Relaxed surfaces of Ni3Cu2Al5 (P4/mmm)

Miller indices refer to the conventional cell with roughly a = 2.9 Å, c = 14.5 Å. A slab's termination, or an adsorbate's site, needn't be the most stable one. Unless it was free, the lattice is the bulk crystal's, which may come from another functional.

A (110) slab (25 Al, 10 Cu and 15 Ni atoms), relaxed in r2SCAN:
50
Lattice="4.0972 0 0 0 14.5 0 0 0 22.3344" pbc="T T F"
Al 2.049 1.399 6.986
Al 2.049 4.44 7.006
Al 2.049 7.25 7.02
Al 2.049 10.06 7.006
Al 2.049 13.101 6.986
Cu 0 2.918 7.068
Cu 0 11.582 7.068
Ni 0 0 7.176
Ni 0 5.834 7.194
Ni 0 8.666 7.194
Ni 2.049 0 9.122
Al 0 1.403 9.093
Cu 2.049 2.901 9.14
Al 0 4.424 9.102
Ni 2.049 5.828 9.14
Al 0 7.25 9.124
Ni 2.049 8.672 9.14
Al 0 10.075 9.102
Cu 2.049 11.599 9.14
Al 0 13.097 9.093
Ni 0 0 11.167
Al 2.049 1.386 11.167
Cu 0 2.905 11.167
Al 2.049 4.44 11.167
Ni 0 5.825 11.167
Al 2.049 7.25 11.167
Ni 0 8.675 11.167
Al 2.049 10.06 11.167
Cu 0 11.595 11.167
Al 2.049 13.114 11.167
Ni 2.049 0 13.212
Al 0 1.403 13.241
Cu 2.049 2.901 13.195
Al 0 4.424 13.232
Ni 2.049 5.828 13.195
Al 0 7.25 13.211
Ni 2.049 8.672 13.195
Al 0 10.075 13.232
Cu 2.049 11.599 13.195
Al 0 13.097 13.241
Ni 0 5.834 15.14
Ni 0 8.666 15.14
Ni 0 0 15.159
Al 2.049 1.399 15.349
Cu 0 2.918 15.266
Al 2.049 4.44 15.328
Al 2.049 7.25 15.314
Al 2.049 10.06 15.328
Cu 0 11.582 15.266
Al 2.049 13.101 15.349

A (110) slab with H added as an adsorbate (50 Al, 20 Cu, 1 H and 30 Ni atoms), relaxed in r2SCAN with the first 60 atoms held:
101
Lattice="8.1944 0 0 0 14.5 0 0 0 22.3344" pbc="T T F"
Al 2.049 1.399 5.736
Al 6.146 1.399 5.736
Al 2.049 13.101 5.736
Al 6.146 13.101 5.736
Cu 0 2.918 5.818
Cu 4.097 2.918 5.818
Al 2.049 4.44 5.756
Al 6.146 4.44 5.756
Al 2.049 7.25 5.77
Al 6.146 7.25 5.77
Al 2.049 10.06 5.756
Al 6.146 10.06 5.756
Cu 0 11.582 5.818
Cu 4.097 11.582 5.818
Ni 0 0 5.926
Ni 4.097 0 5.926
Ni 0 5.834 5.944
Ni 4.097 5.834 5.944
Ni 0 8.666 5.944
Ni 4.097 8.666 5.944
Al 0 1.403 7.843
Al 4.097 1.403 7.843
Al 0 13.097 7.843
Al 4.097 13.097 7.843
Ni 2.049 0 7.872
Ni 6.146 0 7.872
Cu 2.049 2.901 7.89
Cu 6.146 2.901 7.89
Al 0 4.424 7.852
Al 4.097 4.424 7.852
Ni 2.049 5.828 7.89
Ni 6.146 5.828 7.89
Al 0 7.25 7.874
Al 4.097 7.25 7.874
Ni 2.049 8.672 7.89
Ni 6.146 8.672 7.89
Al 0 10.075 7.852
Al 4.097 10.075 7.852
Cu 2.049 11.599 7.89
Cu 6.146 11.599 7.89
Ni 0 0 9.917
Ni 4.097 0 9.917
Al 2.049 1.386 9.917
Al 6.146 1.386 9.917
Cu 0 2.905 9.917
Cu 4.097 2.905 9.917
Al 2.049 4.44 9.917
Al 6.146 4.44 9.917
Ni 0 5.825 9.917
Ni 4.097 5.825 9.917
Al 2.049 7.25 9.917
Al 6.146 7.25 9.917
Ni 0 8.675 9.917
Ni 4.097 8.675 9.917
Al 2.049 10.06 9.917
Al 6.146 10.06 9.917
Cu 0 11.595 9.917
Cu 4.097 11.595 9.917
Al 2.049 13.114 9.917
Al 6.146 13.114 9.917
Cu 2.049 2.9 11.947
Al 0.002 7.25 11.92
Cu 2.049 11.6 11.947
Ni 2.051 0 11.966
Ni 6.15 0 11.965
Al 0.003 1.4 11.993
Al 4.101 1.402 11.993
Cu 6.153 2.902 11.951
Al 0.004 4.429 11.998
Al 4.101 4.423 11.977
Ni 2.046 5.838 11.965
Ni 6.158 5.833 11.968
Al 4.104 7.25 11.953
Ni 2.046 8.662 11.965
Ni 6.158 8.667 11.968
Al 0.004 10.071 11.998
Al 4.101 10.077 11.977
Cu 6.153 11.598 11.951
Al 0.003 13.1 11.993
Al 4.101 13.098 11.993
Ni 0.005 0 13.92
Ni 4.102 0 13.919
Ni 4.097 5.806 13.899
Ni 0 5.9 13.925
Ni 0 8.6 13.925
Ni 4.097 8.694 13.899
Cu 0.004 2.9 14.034
Cu 4.104 2.919 14.027
Al 2.12 7.25 14.042
Al 6.082 7.25 14.044
Cu 0.004 11.6 14.034
Cu 4.104 11.581 14.027
Al 2.055 1.398 14.105
Al 6.149 1.397 14.105
Al 2.048 4.427 14.082
Al 6.157 4.435 14.09
Al 2.048 10.073 14.082
Al 6.157 10.065 14.09
Al 2.055 13.102 14.105
Al 6.149 13.103 14.105
H 0.289 7.25 14.879

A (110) slab with H added as an adsorbate (50 Al, 20 Cu, 1 H and 30 Ni atoms), relaxed in r2SCAN with the first 60 atoms held:
101
Lattice="8.1944 0 0 0 14.5 0 0 0 22.3344" pbc="T T F"
Al 2.049 1.399 5.736
Al 6.146 1.399 5.736
Al 2.049 13.101 5.736
Al 6.146 13.101 5.736
Cu 0 2.918 5.818
Cu 4.097 2.918 5.818
Al 2.049 4.44 5.756
Al 6.146 4.44 5.756
Al 2.049 7.25 5.77
Al 6.146 7.25 5.77
Al 2.049 10.06 5.756
Al 6.146 10.06 5.756
Cu 0 11.582 5.818
Cu 4.097 11.582 5.818
Ni 0 0 5.926
Ni 4.097 0 5.926
Ni 0 5.834 5.944
Ni 4.097 5.834 5.944
Ni 0 8.666 5.944
Ni 4.097 8.666 5.944
Al 0 1.403 7.843
Al 4.097 1.403 7.843
Al 0 13.097 7.843
Al 4.097 13.097 7.843
Ni 2.049 0 7.872
Ni 6.146 0 7.872
Cu 2.049 2.901 7.89
Cu 6.146 2.901 7.89
Al 0 4.424 7.852
Al 4.097 4.424 7.852
Ni 2.049 5.828 7.89
Ni 6.146 5.828 7.89
Al 0 7.25 7.874
Al 4.097 7.25 7.874
Ni 2.049 8.672 7.89
Ni 6.146 8.672 7.89
Al 0 10.075 7.852
Al 4.097 10.075 7.852
Cu 2.049 11.599 7.89
Cu 6.146 11.599 7.89
Ni 0 0 9.917
Ni 4.097 0 9.917
Al 2.049 1.386 9.917
Al 6.146 1.386 9.917
Cu 0 2.905 9.917
Cu 4.097 2.905 9.917
Al 2.049 4.44 9.917
Al 6.146 4.44 9.917
Ni 0 5.825 9.917
Ni 4.097 5.825 9.917
Al 2.049 7.25 9.917
Al 6.146 7.25 9.917
Ni 0 8.675 9.917
Ni 4.097 8.675 9.917
Al 2.049 10.06 9.917
Al 6.146 10.06 9.917
Cu 0 11.595 9.917
Cu 4.097 11.595 9.917
Al 2.049 13.114 9.917
Al 6.146 13.114 9.917
Cu 2.051 2.897 11.946
Cu 6.159 2.895 11.941
Ni 6.152 8.673 11.948
Cu 2.054 11.599 11.949
Cu 6.145 11.599 11.949
Ni 2.053 0.002 11.966
Ni 6.146 0.002 11.966
Al 0.003 1.391 11.982
Al 4.101 1.406 11.997
Al 0.014 4.428 11.986
Al 4.117 4.425 11.974
Ni 2.065 5.829 11.956
Ni 6.185 5.831 11.991
Al 4.114 7.249 11.953
Al 0.012 7.252 11.964
Ni 2.05 8.672 11.953
Al 0.003 10.082 11.974
Al 4.099 10.071 11.986
Al 0.002 13.097 11.991
Al 4.099 13.1 11.99
Ni -0.001 -0.001 13.917
Ni 4.097 -0.001 13.918
Ni 4.102 5.828 13.881
Ni 4.095 8.662 13.903
Ni 8.19 8.698 13.887
Cu 4.09 2.923 14.039
Cu 8.187 2.885 14.001
Ni 0.011 5.835 13.956
Al 2.061 7.251 14.049
Cu 0 11.583 14.025
Cu 4.097 11.587 14.024
Al 2.05 1.395 14.11
Al 6.139 1.397 14.106
Al 2.055 4.438 14.073
Al 6.14 4.428 14.088
Al 6.137 7.258 14.068
Al 2.051 10.065 14.09
Al 6.14 10.065 14.089
Al 2.048 13.103 14.103
Al 6.146 13.102 14.101
H 0.96 5.872 15.168

A (110) slab with CH3 added as an adsorbate (50 Al, 1 C, 20 Cu, 3 H and 30 Ni atoms), relaxed in r2SCAN with the first 60 atoms held:
104
Lattice="8.1944 0 0 0 14.5 0 0 0 22.3344" pbc="T T F"
Al 2.049 1.399 5.736
Al 6.146 1.399 5.736
Al 2.049 13.101 5.736
Al 6.146 13.101 5.736
Cu 0 2.918 5.818
Cu 4.097 2.918 5.818
Al 2.049 4.44 5.756
Al 6.146 4.44 5.756
Al 2.049 7.25 5.77
Al 6.146 7.25 5.77
Al 2.049 10.06 5.756
Al 6.146 10.06 5.756
Cu 0 11.582 5.818
Cu 4.097 11.582 5.818
Ni 0 0 5.926
Ni 4.097 0 5.926
Ni 0 5.834 5.944
Ni 4.097 5.834 5.944
Ni 0 8.666 5.944
Ni 4.097 8.666 5.944
Al 0 1.403 7.843
Al 4.097 1.403 7.843
Al 0 13.097 7.843
Al 4.097 13.097 7.843
Ni 2.049 0 7.872
Ni 6.146 0 7.872
Cu 2.049 2.901 7.89
Cu 6.146 2.901 7.89
Al 0 4.424 7.852
Al 4.097 4.424 7.852
Ni 2.049 5.828 7.89
Ni 6.146 5.828 7.89
Al 0 7.25 7.874
Al 4.097 7.25 7.874
Ni 2.049 8.672 7.89
Ni 6.146 8.672 7.89
Al 0 10.075 7.852
Al 4.097 10.075 7.852
Cu 2.049 11.599 7.89
Cu 6.146 11.599 7.89
Ni 0 0 9.917
Ni 4.097 0 9.917
Al 2.049 1.386 9.917
Al 6.146 1.386 9.917
Cu 0 2.905 9.917
Cu 4.097 2.905 9.917
Al 2.049 4.44 9.917
Al 6.146 4.44 9.917
Ni 0 5.825 9.917
Ni 4.097 5.825 9.917
Al 2.049 7.25 9.917
Al 6.146 7.25 9.917
Ni 0 8.675 9.917
Ni 4.097 8.675 9.917
Al 2.049 10.06 9.917
Al 6.146 10.06 9.917
Cu 0 11.595 9.917
Cu 4.097 11.595 9.917
Al 2.049 13.114 9.917
Al 6.146 13.114 9.917
Cu 2.026 2.9 11.946
Cu 6.143 2.889 11.927
Al 4.079 7.25 11.945
Al 8.181 7.25 11.946
Cu 2.026 11.6 11.946
Cu 6.143 11.611 11.927
Ni 2.038 0 11.963
Ni 6.134 0 11.965
Al 4.084 1.402 11.989
Al 8.185 1.397 11.99
Al 4.083 4.412 11.964
Al 8.179 4.441 12.02
Ni 2.026 5.827 11.966
Ni 6.135 5.841 11.973
Ni 2.026 8.673 11.966
Ni 6.135 8.659 11.973
Al 4.083 10.088 11.964
Al 8.179 10.059 12.02
Al 4.084 13.098 11.989
Al 8.185 13.103 11.99
Ni 4.081 0 13.915
Ni 8.177 0 13.921
Ni 4.099 5.792 13.881
Ni 4.099 8.708 13.881
Cu 4.071 2.905 14.027
Cu 8.183 2.88 14.033
Al 6.123 4.385 14.038
Ni 8.193 5.898 13.978
Al 2.144 7.25 13.996
Al 6.065 7.25 14.049
Ni 8.193 8.602 13.978
Al 6.123 10.115 14.038
Cu 4.071 11.595 14.027
Cu 8.183 11.62 14.033
Al 2.033 1.393 14.105
Al 6.127 1.397 14.1
Al 2.034 4.425 14.078
Al 2.034 10.075 14.078
Al 2.033 13.107 14.105
Al 6.127 13.103 14.1
C 7.546 7.25 15.637
H 8.106 6.367 15.992
H 8.106 8.133 15.992
H 6.612 7.25 16.219

A (110) slab with CH3 added as an adsorbate (50 Al, 1 C, 20 Cu, 3 H and 30 Ni atoms), relaxed in r2SCAN with the first 60 atoms held:
104
Lattice="8.1944 0 0 0 14.5 0 0 0 22.3344" pbc="T T F"
Al 2.049 1.399 5.736
Al 6.146 1.399 5.736
Al 2.049 13.101 5.736
Al 6.146 13.101 5.736
Cu 0 2.918 5.818
Cu 4.097 2.918 5.818
Al 2.049 4.44 5.756
Al 6.146 4.44 5.756
Al 2.049 7.25 5.77
Al 6.146 7.25 5.77
Al 2.049 10.06 5.756
Al 6.146 10.06 5.756
Cu 0 11.582 5.818
Cu 4.097 11.582 5.818
Ni 0 0 5.926
Ni 4.097 0 5.926
Ni 0 5.834 5.944
Ni 4.097 5.834 5.944
Ni 0 8.666 5.944
Ni 4.097 8.666 5.944
Al 0 1.403 7.843
Al 4.097 1.403 7.843
Al 0 13.097 7.843
Al 4.097 13.097 7.843
Ni 2.049 0 7.872
Ni 6.146 0 7.872
Cu 2.049 2.901 7.89
Cu 6.146 2.901 7.89
Al 0 4.424 7.852
Al 4.097 4.424 7.852
Ni 2.049 5.828 7.89
Ni 6.146 5.828 7.89
Al 0 7.25 7.874
Al 4.097 7.25 7.874
Ni 2.049 8.672 7.89
Ni 6.146 8.672 7.89
Al 0 10.075 7.852
Al 4.097 10.075 7.852
Cu 2.049 11.599 7.89
Cu 6.146 11.599 7.89
Ni 0 0 9.917
Ni 4.097 0 9.917
Al 2.049 1.386 9.917
Al 6.146 1.386 9.917
Cu 0 2.905 9.917
Cu 4.097 2.905 9.917
Al 2.049 4.44 9.917
Al 6.146 4.44 9.917
Ni 0 5.825 9.917
Ni 4.097 5.825 9.917
Al 2.049 7.25 9.917
Al 6.146 7.25 9.917
Ni 0 8.675 9.917
Ni 4.097 8.675 9.917
Al 2.049 10.06 9.917
Al 6.146 10.06 9.917
Cu 0 11.595 9.917
Cu 4.097 11.595 9.917
Al 2.049 13.114 9.917
Al 6.146 13.114 9.917
Al 0.005 1.366 11.946
Cu 6.141 2.874 11.928
Al 4.109 7.268 11.941
Ni 2.053 8.693 11.922
Ni 6.159 8.674 11.943
Cu 2.052 11.6 11.939
Cu 6.151 11.599 11.941
Al 4.083 1.394 11.986
Cu 2.025 2.933 12.04
Al 4.113 4.43 11.971
Al 8.192 4.447 12.013
Ni 2.062 5.814 11.99
Ni 6.163 5.847 11.964
Al 0.014 7.242 12
Al 0.003 10.079 11.977
Al 4.107 10.081 11.979
Al 0 13.089 11.992
Al 4.101 13.089 11.983
Ni 2.052 14.482 11.958
Ni 6.142 14.496 11.967
Ni 8.185 0.001 13.909
Cu 8.147 2.794 13.923
Ni 4.121 5.866 13.859
Ni 0.017 8.709 13.904
Ni 4.123 8.695 13.895
Ni 4.094 14.471 13.91
Cu 4.067 2.901 14.008
Al 6.103 4.411 14.03
Ni 0.013 5.823 14.02
Al 2.09 7.322 13.985
Cu 0.005 11.579 14.033
Cu 4.106 11.589 14.028
Al 2.054 1.353 14.099
Al 6.112 1.379 14.105
Al 6.162 7.27 14.057
Al 2.063 10.082 14.089
Al 6.158 10.073 14.09
Al 2.044 13.088 14.102
Al 6.151 13.091 14.103
Al 2.089 4.477 14.19
C 0.999 4.942 15.892
H 0.102 5.599 15.96
H 0.699 4.005 16.362
H 1.751 5.435 16.512

A (110) slab with CH3 added as an adsorbate (50 Al, 1 C, 20 Cu, 3 H and 30 Ni atoms), relaxed in r2SCAN with the first 60 atoms held:
104
Lattice="8.1944 0 0 0 14.5 0 0 0 22.3344" pbc="T T F"
Al 2.049 1.399 5.736
Al 6.146 1.399 5.736
Al 2.049 13.101 5.736
Al 6.146 13.101 5.736
Cu 0 2.918 5.818
Cu 4.097 2.918 5.818
Al 2.049 4.44 5.756
Al 6.146 4.44 5.756
Al 2.049 7.25 5.77
Al 6.146 7.25 5.77
Al 2.049 10.06 5.756
Al 6.146 10.06 5.756
Cu 0 11.582 5.818
Cu 4.097 11.582 5.818
Ni 0 0 5.926
Ni 4.097 0 5.926
Ni 0 5.834 5.944
Ni 4.097 5.834 5.944
Ni 0 8.666 5.944
Ni 4.097 8.666 5.944
Al 0 1.403 7.843
Al 4.097 1.403 7.843
Al 0 13.097 7.843
Al 4.097 13.097 7.843
Ni 2.049 0 7.872
Ni 6.146 0 7.872
Cu 2.049 2.901 7.89
Cu 6.146 2.901 7.89
Al 0 4.424 7.852
Al 4.097 4.424 7.852
Ni 2.049 5.828 7.89
Ni 6.146 5.828 7.89
Al 0 7.25 7.874
Al 4.097 7.25 7.874
Ni 2.049 8.672 7.89
Ni 6.146 8.672 7.89
Al 0 10.075 7.852
Al 4.097 10.075 7.852
Cu 2.049 11.599 7.89
Cu 6.146 11.599 7.89
Ni 0 0 9.917
Ni 4.097 0 9.917
Al 2.049 1.386 9.917
Al 6.146 1.386 9.917
Cu 0 2.905 9.917
Cu 4.097 2.905 9.917
Al 2.049 4.44 9.917
Al 6.146 4.44 9.917
Ni 0 5.825 9.917
Ni 4.097 5.825 9.917
Al 2.049 7.25 9.917
Al 6.146 7.25 9.917
Ni 0 8.675 9.917
Ni 4.097 8.675 9.917
Al 2.049 10.06 9.917
Al 6.146 10.06 9.917
Cu 0 11.595 9.917
Cu 4.097 11.595 9.917
Al 2.049 13.114 9.917
Al 6.146 13.114 9.917
Cu 6.145 2.92 11.936
Ni 6.145 5.839 11.948
Ni 2.048 5.864 11.928
Ni 2.048 8.677 11.945
Ni 6.145 8.673 11.942
Cu 2.048 11.571 11.918
Ni 6.145 14.468 11.931
Ni 2.048 0.026 12.037
Al 4.113 1.385 12.007
Al 8.177 1.385 12.006
Al 0.015 4.446 11.956
Al 4.081 4.446 11.957
Al 4.099 7.26 11.96
Al 8.192 7.26 11.96
Al 4.1 10.071 11.98
Al 8.191 10.071 11.98
Cu 6.145 11.598 11.952
Al 0.008 13.078 11.968
Al 4.088 13.078 11.968
Cu 2.048 2.826 12.114
Cu 4.118 2.965 13.945
Cu 8.171 2.965 13.944
Ni 4.103 5.845 13.888
Ni 8.188 5.844 13.888
Ni 0 8.676 13.899
Ni 4.096 8.676 13.899
Ni 4.111 14.429 13.882
Ni 8.179 14.43 13.88
Cu 4.11 11.569 14.026
Cu 8.181 11.569 14.026
Al 6.145 1.382 14.078
Al 2.049 4.501 14.052
Al 6.145 4.459 14.082
Al 2.048 7.263 14.064
Al 6.146 7.26 14.068
Al 2.048 10.065 14.084
Al 6.145 10.053 14.092
Al 2.048 13.033 14.059
Al 6.145 13.09 14.112
Al 2.047 1.34 14.379
C 2.04 1.566 16.373
H 2.992 1.971 16.72
H 1.238 2.239 16.686
H 1.88 0.597 16.849

A (105) slab (25 Al, 10 Cu and 15 Ni atoms), relaxed in r2SCAN:
50
Lattice="2.8972 0 0 0 20.4961 0 0 0 22.4827" pbc="T T F"
Al 1.449 6.034 7
Al 1.449 14.276 6.964
Al 1.449 2.026 7.141
Cu 0 8.163 7.144
Al 1.449 10.303 7.091
Cu 0 16.408 7.116
Al 1.449 18.557 7.137
Ni 0 12.302 7.227
Ni 0 0.032 7.338
Ni 0 4.057 7.261
Al 1.449 12.254 9.127
Cu 0 14.368 9.148
Al 1.449 0 9.245
Al 1.449 4.037 9.152
Cu 0 6.138 9.198
Al 1.449 8.239 9.204
Ni 0 10.237 9.181
Al 1.449 16.472 9.181
Ni 0 18.457 9.233
Ni 0 2.045 9.252
Al 1.449 1.994 11.238
Cu 0 4.097 11.248
Ni 0 8.21 11.241
Al 1.449 10.218 11.187
Cu 0 12.324 11.235
Al 1.449 14.427 11.244
Ni 0 16.432 11.202
Al 1.449 18.458 11.241
Al 1.449 6.203 11.296
Ni 0 20.485 11.281
Ni 0 14.376 13.23
Al 1.449 16.42 13.238
Ni 0 18.46 13.249
Cu 0 2.053 13.334
Ni 0 6.184 13.301
Al 1.449 8.182 13.279
Cu 0 10.283 13.285
Al 1.449 12.384 13.33
Al 1.449 20.445 13.302
Al 1.449 4.167 13.356
Ni 0 16.388 15.145
Ni 0 12.364 15.222
Ni 0 4.119 15.256
Cu 0 8.258 15.339
Al 1.449 14.395 15.341
Al 1.449 18.36 15.346
Cu 0 0.013 15.367
Al 1.449 6.118 15.392
Al 1.449 2.144 15.519
Al 1.449 10.387 15.483

A (105) slab with H added as an adsorbate (75 Al, 30 Cu, 1 H and 45 Ni atoms), relaxed in r2SCAN with the first 90 atoms held:
151
Lattice="8.6915 0 0 0 20.4961 0 0 0 22.4827" pbc="T T F"
Al 1.449 6.034 5.75
Al 4.346 6.034 5.75
Al 7.243 6.034 5.75
Al 1.449 14.276 5.714
Al 4.346 14.276 5.714
Al 7.243 14.276 5.714
Al 1.449 10.303 5.841
Al 4.346 10.303 5.841
Al 7.243 10.303 5.841
Al 1.449 2.026 5.891
Al 4.346 2.026 5.891
Al 7.243 2.026 5.891
Cu 0 8.163 5.894
Cu 2.897 8.163 5.894
Cu 5.794 8.163 5.894
Cu 0 16.408 5.866
Cu 2.897 16.408 5.866
Cu 5.794 16.408 5.866
Al 1.449 18.557 5.887
Al 4.346 18.557 5.887
Al 7.243 18.557 5.887
Ni 0 4.057 6.011
Ni 2.897 4.057 6.011
Ni 5.794 4.057 6.011
Ni 0 12.302 5.977
Ni 2.897 12.302 5.977
Ni 5.794 12.302 5.977
Ni 0 0.032 6.088
Ni 2.897 0.032 6.088
Ni 5.794 0.032 6.088
Al 1.449 4.037 7.902
Al 4.346 4.037 7.902
Al 7.243 4.037 7.902
Cu 0 6.138 7.948
Cu 2.897 6.138 7.948
Cu 5.794 6.138 7.948
Ni 0 10.237 7.931
Ni 2.897 10.237 7.931
Ni 5.794 10.237 7.931
Al 1.449 12.254 7.877
Al 4.346 12.254 7.877
Al 7.243 12.254 7.877
Cu 0 14.368 7.898
Cu 2.897 14.368 7.898
Cu 5.794 14.368 7.898
Al 1.449 16.472 7.931
Al 4.346 16.472 7.931
Al 7.243 16.472 7.931
Al 1.449 0 7.995
Al 4.346 0 7.995
Al 7.243 0 7.995
Ni 0 2.045 8.002
Ni 2.897 2.045 8.002
Ni 5.794 2.045 8.002
Al 1.449 8.239 7.954
Al 4.346 8.239 7.954
Al 7.243 8.239 7.954
Ni 0 18.457 7.983
Ni 2.897 18.457 7.983
Ni 5.794 18.457 7.983
Al 1.449 10.218 9.937
Al 4.346 10.218 9.937
Al 7.243 10.218 9.937
Al 1.449 1.994 9.988
Al 4.346 1.994 9.988
Al 7.243 1.994 9.988
Cu 0 4.097 9.998
Cu 2.897 4.097 9.998
Cu 5.794 4.097 9.998
Al 1.449 6.203 10.046
Al 4.346 6.203 10.046
Al 7.243 6.203 10.046
Ni 0 8.21 9.991
Ni 2.897 8.21 9.991
Ni 5.794 8.21 9.991
Cu 0 12.324 9.985
Cu 2.897 12.324 9.985
Cu 5.794 12.324 9.985
Al 1.449 14.427 9.994
Al 4.346 14.427 9.994
Al 7.243 14.427 9.994
Ni 0 16.432 9.952
Ni 2.897 16.432 9.952
Ni 5.794 16.432 9.952
Al 1.449 18.458 9.991
Al 4.346 18.458 9.991
Al 7.243 18.458 9.991
Ni 0 20.485 10.031
Ni 2.897 20.485 10.031
Ni 5.794 20.485 10.031
Al 1.449 16.417 11.944
Al 1.449 8.185 12.027
Al 4.346 8.181 12.027
Al 7.242 8.181 12.027
Cu 2.904 10.28 12.035
Cu 5.794 10.278 12.03
Cu 8.684 10.28 12.035
Ni 0.011 14.378 11.997
Ni 2.886 14.378 11.997
Ni 5.794 14.38 11.984
Al 4.339 16.418 12.004
Al 7.25 16.418 12.004
Ni 0.013 18.446 12.015
Ni 2.884 18.446 12.015
Ni 5.794 18.452 12.001
Al 1.449 20.46 12.048
Cu 2.904 2.048 12.086
Cu 5.794 2.048 12.083
Cu 8.685 2.048 12.086
Al 1.449 4.156 12.102
Al 4.346 4.159 12.103
Al 7.242 4.159 12.103
Ni 0.001 6.18 12.051
Ni 2.896 6.18 12.051
Ni 5.794 6.179 12.053
Al 1.449 12.36 12.069
Al 4.35 12.379 12.074
Al 7.239 12.379 12.074
Al 4.347 20.44 12.051
Al 7.242 20.44 12.051
Ni 0.092 16.396 13.925
Ni 2.805 16.396 13.925
Ni 5.794 16.383 13.902
Ni 0 4.115 14.001
Ni 2.898 4.115 14.001
Ni 5.794 4.117 14.002
Ni 2.907 12.346 13.964
Ni 8.682 12.346 13.964
Ni 5.794 12.355 13.969
Cu 2.917 0.025 14.117
Cu 5.794 0.008 14.112
Cu 8.671 0.025 14.117
Al 1.449 6.108 14.143
Al 4.345 6.109 14.145
Al 7.244 6.109 14.145
Cu 2.899 8.246 14.08
Cu 5.794 8.245 14.081
Cu 8.69 8.246 14.08
Al 1.449 14.318 14.08
Al 4.345 14.391 14.09
Al 7.243 14.391 14.09
Al 1.449 18.443 14.076
Al 4.345 18.351 14.095
Al 7.243 18.351 14.095
Al 1.449 10.372 14.216
Al 4.35 10.37 14.221
Al 7.239 10.37 14.221
Al 1.449 2.141 14.262
Al 4.351 2.145 14.27
Al 7.238 2.145 14.27
H 1.449 16.153 14.892

A (105) slab with H added as an adsorbate (75 Al, 30 Cu, 1 H and 45 Ni atoms), relaxed in r2SCAN with the first 90 atoms held:
151
Lattice="8.6915 0 0 0 20.4961 0 0 0 22.4827" pbc="T T F"
Al 1.449 6.034 5.75
Al 4.346 6.034 5.75
Al 7.243 6.034 5.75
Al 1.449 14.276 5.714
Al 4.346 14.276 5.714
Al 7.243 14.276 5.714
Al 1.449 10.303 5.841
Al 4.346 10.303 5.841
Al 7.243 10.303 5.841
Al 1.449 2.026 5.891
Al 4.346 2.026 5.891
Al 7.243 2.026 5.891
Cu 0 8.163 5.894
Cu 2.897 8.163 5.894
Cu 5.794 8.163 5.894
Cu 0 16.408 5.866
Cu 2.897 16.408 5.866
Cu 5.794 16.408 5.866
Al 1.449 18.557 5.887
Al 4.346 18.557 5.887
Al 7.243 18.557 5.887
Ni 0 4.057 6.011
Ni 2.897 4.057 6.011
Ni 5.794 4.057 6.011
Ni 0 12.302 5.977
Ni 2.897 12.302 5.977
Ni 5.794 12.302 5.977
Ni 0 0.032 6.088
Ni 2.897 0.032 6.088
Ni 5.794 0.032 6.088
Al 1.449 4.037 7.902
Al 4.346 4.037 7.902
Al 7.243 4.037 7.902
Cu 0 6.138 7.948
Cu 2.897 6.138 7.948
Cu 5.794 6.138 7.948
Ni 0 10.237 7.931
Ni 2.897 10.237 7.931
Ni 5.794 10.237 7.931
Al 1.449 12.254 7.877
Al 4.346 12.254 7.877
Al 7.243 12.254 7.877
Cu 0 14.368 7.898
Cu 2.897 14.368 7.898
Cu 5.794 14.368 7.898
Al 1.449 16.472 7.931
Al 4.346 16.472 7.931
Al 7.243 16.472 7.931
Al 1.449 0 7.995
Al 4.346 0 7.995
Al 7.243 0 7.995
Ni 0 2.045 8.002
Ni 2.897 2.045 8.002
Ni 5.794 2.045 8.002
Al 1.449 8.239 7.954
Al 4.346 8.239 7.954
Al 7.243 8.239 7.954
Ni 0 18.457 7.983
Ni 2.897 18.457 7.983
Ni 5.794 18.457 7.983
Al 1.449 10.218 9.937
Al 4.346 10.218 9.937
Al 7.243 10.218 9.937
Al 1.449 1.994 9.988
Al 4.346 1.994 9.988
Al 7.243 1.994 9.988
Cu 0 4.097 9.998
Cu 2.897 4.097 9.998
Cu 5.794 4.097 9.998
Al 1.449 6.203 10.046
Al 4.346 6.203 10.046
Al 7.243 6.203 10.046
Ni 0 8.21 9.991
Ni 2.897 8.21 9.991
Ni 5.794 8.21 9.991
Cu 0 12.324 9.985
Cu 2.897 12.324 9.985
Cu 5.794 12.324 9.985
Al 1.449 14.427 9.994
Al 4.346 14.427 9.994
Al 7.243 14.427 9.994
Ni 0 16.432 9.952
Ni 2.897 16.432 9.952
Ni 5.794 16.432 9.952
Al 1.449 18.458 9.991
Al 4.346 18.458 9.991
Al 7.243 18.458 9.991
Ni 0 20.485 10.031
Ni 2.897 20.485 10.031
Ni 5.794 20.485 10.031
Ni 5.794 6.182 12.049
Al 1.449 8.188 12.029
Al 4.35 8.19 12.021
Al 7.239 8.19 12.021
Cu 2.904 10.291 12.036
Cu 5.794 10.294 12.041
Cu 8.684 10.291 12.036
Al 1.449 12.376 12.036
Ni 0.008 14.375 11.994
Ni 2.889 14.375 11.994
Ni 5.794 14.37 11.987
Al 1.449 16.433 11.978
Al 4.351 16.42 11.981
Al 7.238 16.42 11.981
Ni 2.901 18.462 12.003
Ni 5.794 18.466 11.996
Ni 8.687 18.462 12.003
Cu 0.001 2.055 12.083
Cu 2.896 2.055 12.083
Cu 5.794 2.056 12.085
Al 1.449 4.165 12.102
Al 4.345 4.162 12.102
Al 7.244 4.162 12.102
Ni 2.9 6.188 12.056
Ni 8.689 6.188 12.056
Al 4.337 12.383 12.104
Al 7.252 12.383 12.104
Al 1.449 20.451 12.053
Al 4.346 20.454 12.053
Al 7.243 20.454 12.053
Ni 2.909 16.406 13.885
Ni 5.794 16.395 13.891
Ni 8.679 16.406 13.885
Ni 0.001 4.116 14.002
Ni 2.896 4.116 14.002
Ni 5.794 4.113 14.001
Ni 0.09 12.353 14.01
Ni 2.807 12.353 14.01
Ni 5.794 12.369 13.985
Cu 0.001 0.014 14.111
Cu 2.896 0.014 14.111
Cu 5.794 0.017 14.112
Al 1.449 6.11 14.141
Al 4.353 6.105 14.146
Al 7.236 6.105 14.146
Cu 2.93 8.233 14.081
Cu 8.659 8.233 14.081
Cu 5.794 8.255 14.081
Al 4.346 14.398 14.096
Al 7.242 14.398 14.096
Al 1.449 14.468 14.067
Al 1.449 18.366 14.1
Al 4.351 18.369 14.099
Al 7.237 18.369 14.099
Al 1.449 10.289 14.177
Al 4.343 10.389 14.224
Al 7.246 10.389 14.224
Al 1.449 2.142 14.264
Al 4.344 2.141 14.264
Al 7.244 2.141 14.264
H 1.449 12.734 14.949
